Relaxed structures: I41/amd WB(001) on Pm-3m AuZn(100)

1 cell of WB(001) on 1 of AuZn(100), with [100] along [010]; the film is strained by +0.5% and +0.5% in the plane and −0.2% along its normal. The learned potential PET-MAD placed the film on the substrate, for up to three pairs of terminations. DFT then relaxed up to 6 Å on each side of the interface, with the rest of the substrate held and the rest of the film rigid, and the same atoms of each slab alone.

The interface (4 Au, 6 B, 6 W and 4 Zn atoms), relaxed in r2SCAN+rVV10:
20
Lattice="3.1399 0 0 0 3.1399 0 0 0 38.4" pbc="T T F"
Au 3.136 3.137 7.296
Zn 1.567 1.57 8.708
Au 0.002 0.003 10.364
Zn 1.57 1.573 11.909
Au 3.139 0.002 13.454
Zn 1.568 1.568 15.027
Au 3.138 3.132 16.592
Zn 1.567 1.554 18.146
B 1.567 3.106 19.939
W 3.137 1.535 20.394
W 1.567 3.103 22.257
B 3.137 1.534 22.893
B 1.567 1.534 23.957
W 3.137 3.103 24.664
W 1.567 1.533 26.423
B 3.136 3.105 27.114
B 3.135 1.536 28.2
W 1.567 3.105 28.829
W 3.134 1.534 30.642
B 1.564 3.105 31.127

The strained slab of I41/amd WB(001) alone (6 B and 6 W atoms), relaxed in r2SCAN+rVV10:
12
Lattice="3.1399 0 0 0 3.1399 0 0 0 25.6" pbc="T T F"
B 1.568 3.108 7.232
W 3.138 1.538 7.685
W 1.568 3.108 9.511
B 3.138 1.538 10.158
B 1.568 1.538 11.229
W 3.138 3.108 11.908
W 1.568 1.538 13.681
B 3.138 3.11 14.372
B 3.137 1.54 15.458
W 1.569 3.11 16.087
W 3.135 1.538 17.9
B 1.566 3.109 18.385

The interface (4 Au, 6 B, 6 W and 4 Zn atoms), relaxed in r2SCAN+rVV10:
20
Lattice="3.1399 0 0 0 3.1399 0 0 0 38.4" pbc="T T F"
Zn 1.566 1.569 7.328
Au 3.137 3.138 8.701
Zn 1.568 1.57 10.316
Au 3.138 3.137 11.85
Zn 1.568 1.563 13.417
Au 3.137 3.129 14.99
Zn 1.567 1.556 16.538
Au 3.137 3.122 18.019
B 3.137 1.534 19.866
W 1.567 3.103 20.409
W 3.136 1.531 22.213
B 1.567 3.101 22.875
B 3.137 3.101 23.924
W 1.567 1.531 24.619
W 3.137 3.101 26.385
B 1.567 1.532 27.076
B 1.565 3.103 28.162
W 3.137 1.532 28.791
W 1.564 3.101 30.604
B 3.135 1.532 31.089
